Relaxed surfaces of ZnMg3O4 (Cmmm)

Miller indices refer to the conventional cell with roughly a = 8.4 Å, b = 6.0 Å, c = 3.0 Å. A slab's termination, or an adsorbate's site, needn't be the most stable one. Unless it was free, the lattice is the bulk crystal's, which may come from another functional.

A (021) slab with H added as an adsorbate (1 H, 12 Mg, 16 O and 4 Zn atoms, net moment 0.3 μB), relaxed in r2SCAN with the first 16 atoms held:
33
Lattice="5.9689 0 0 0.0019 5.9689 0 0 0 20.692" pbc="T T F"
O 1.481 1.481 5.871
O 4.481 1.479 5.925
O 1.48 4.481 5.925
O 4.482 4.481 5.91
Zn 2.983 2.982 5.955
Mg 5.967 2.979 5.957
Mg 2.981 5.966 5.957
Mg 5.967 5.965 5.95
Zn 1.487 1.486 8.025
Mg 4.47 1.487 8.041
O 5.948 2.993 8.044
Mg 1.488 4.469 8.041
Mg 4.471 4.469 8.029
O 2.995 5.947 8.044
O 5.951 5.949 8.021
O 2.992 2.991 8.072
O 4.472 4.47 10.141
Zn 5.955 5.953 10.053
O 1.474 1.474 10.209
O 4.477 1.482 10.182
Mg 2.979 2.978 10.164
Mg 5.959 2.985 10.183
O 1.484 4.477 10.182
Mg 2.987 5.958 10.183
O 2.986 0.007 12.262
Mg 1.535 1.534 12.311
Mg 4.444 1.525 12.3
O 0.008 2.986 12.262
O 2.955 2.954 12.259
Mg 1.526 4.444 12.3
Zn 4.403 4.4 12.374
O 0.092 0.092 12.759
H 5.937 5.935 13.727

A (021) slab with H added as an adsorbate (1 H, 12 Mg, 16 O and 4 Zn atoms, net moment 1 μB), relaxed in r2SCAN with the first 16 atoms held:
33
Lattice="5.9689 0 0 0.0019 5.9689 0 0 0 20.692" pbc="T T F"
O 1.481 1.481 5.871
O 4.481 1.479 5.925
O 1.48 4.481 5.925
O 4.482 4.481 5.91
Zn 2.983 2.982 5.955
Mg 5.967 2.979 5.957
Mg 2.981 5.966 5.957
Mg 5.967 5.965 5.95
Zn 1.487 1.486 8.025
Mg 4.47 1.487 8.041
O 5.948 2.993 8.044
Mg 1.488 4.469 8.041
Mg 4.471 4.469 8.029
O 2.995 5.947 8.044
O 5.951 5.949 8.021
O 2.992 2.991 8.072
O 4.453 1.5 10.138
Mg 5.959 2.979 10.148
O 1.501 4.452 10.138
Mg 2.981 5.958 10.149
O 1.498 1.498 10.157
Mg 2.979 2.978 10.16
O 4.456 4.454 10.158
Zn 5.962 5.96 10.164
O 2.952 0.01 12.242
Mg 1.483 1.482 12.233
Mg 4.468 1.479 12.224
O 0.012 2.952 12.242
Mg 1.481 4.467 12.224
O 0.008 0.007 12.287
O 2.955 2.954 12.257
Zn 4.461 4.459 12.307
H 4.486 4.48 13.992

A (021) slab with H added as an adsorbate (1 H, 12 Mg, 16 O and 4 Zn atoms, net moment 1 μB), relaxed in r2SCAN with the first 16 atoms held:
33
Lattice="5.9689 0 0 0.0019 5.9689 0 0 0 20.692" pbc="T T F"
O 1.481 1.481 5.871
O 4.481 1.479 5.925
O 1.48 4.481 5.925
O 4.482 4.481 5.91
Zn 2.983 2.982 5.955
Mg 5.967 2.979 5.957
Mg 2.981 5.966 5.957
Mg 5.967 5.965 5.95
Zn 1.487 1.486 8.025
Mg 4.47 1.487 8.041
O 5.948 2.993 8.044
Mg 1.488 4.469 8.041
Mg 4.471 4.469 8.029
O 2.995 5.947 8.044
O 5.951 5.949 8.021
O 2.992 2.991 8.072
O 4.45 1.501 10.15
Mg 2.975 2.974 10.146
O 4.454 4.454 10.117
O 1.499 1.499 10.181
Mg 5.961 2.976 10.157
O 1.502 4.451 10.15
Mg 2.977 5.961 10.156
Zn 5.966 5.964 10.166
Mg 4.477 1.474 12.247
Mg 1.474 4.477 12.246
Zn 4.485 4.485 12.237
O 0 0.001 12.317
Mg 1.475 1.474 12.285
O 2.98 2.979 12.276
O 5.96 2.975 12.254
O 2.976 5.957 12.255
H 2.451 2.447 13.978

A (021) slab (12 Mg, 16 O and 4 Zn atoms), relaxed in r2SCAN with the first 16 atoms held:
32
Lattice="5.9689 0 0 0.0019 5.9689 0 0 0 20.692" pbc="T T F"
O 1.481 1.481 5.871
O 4.481 1.479 5.925
O 1.48 4.481 5.925
O 4.482 4.481 5.91
Zn 2.983 2.982 5.955
Mg 5.967 2.979 5.957
Mg 2.981 5.966 5.957
Mg 5.967 5.965 5.95
Zn 1.487 1.486 8.025
Mg 4.47 1.487 8.041
O 5.948 2.993 8.044
Mg 1.488 4.469 8.041
Mg 4.471 4.469 8.029
O 2.995 5.947 8.044
O 5.951 5.949 8.021
O 2.992 2.991 8.072
O 4.454 1.5 10.148
Mg 5.962 2.977 10.15
O 1.501 4.454 10.148
O 4.457 4.456 10.12
Mg 2.979 5.961 10.15
O 1.499 1.498 10.171
Mg 2.979 2.978 10.164
Zn 5.962 5.96 10.169
Mg 1.483 1.483 12.241
Mg 4.469 1.481 12.234
Mg 1.482 4.469 12.234
Zn 4.467 4.464 12.237
O 2.967 2.967 12.282
O 5.968 2.967 12.266
O 2.969 5.968 12.266
O 5.969 5.967 12.323
